Relaxed structures from a DFT study of a free-standing (111) film of 3 cation layers cut from monoclinic (P21/c) HfO2; in-plane lattice relaxed, with areas as cut, bare

They can include metastable forms, forms that only their symmetry keeps from distorting, and reference structures, such as a clean host or a free molecule. Many lattices were held, and may come from another functional. Learned potentials proposed many of the starting structures, and made any amorphous part.

A film (12 Hf and 24 O atoms), relaxed in r2SCAN+rVV10 with the lattice free:
36
Lattice="7.0338 0.1047 0 -2.9106 6.5821 0 0 0 21.9" pbc="T T F"
O -1.09 5.975 6.994
O 1.799 5.355 7.227
O -0.334 1.324 7.302
O 3.379 2.052 7.488
Hf 5.016 0.731 8.003
Hf 1.556 1.09 7.968
Hf 3.151 4.095 8.241
Hf -0.064 4.771 8.179
O 1.289 3.184 8.598
O 5.166 4.003 8.624
O 0.244 6.52 9.14
O 3.217 5.953 9.192
O 5.199 1.615 9.844
O 1.085 0.986 10.031
O 3.179 3.552 10.23
O -0.074 4.323 10.421
Hf 5.152 3.418 10.73
Hf 1.394 2.915 10.892
Hf 6.313 0.283 11.008
Hf -0.356 6.362 11.17
O -2.164 5.352 11.479
O 1.617 6.228 11.67
O -0.412 2.107 11.869
O 2.508 1.582 12.056
O 1.579 3.827 12.708
O 4.552 3.26 12.76
O -0.37 5.777 13.276
O 3.507 6.595 13.302
Hf 4.86 5.009 13.721
Hf 1.645 5.685 13.659
Hf -0.884 2.003 13.932
Hf 2.691 2.467 13.897
O 4.327 1.145 14.412
O 1.007 1.77 14.598
O 2.997 4.425 14.673
O -1.148 3.7 14.906
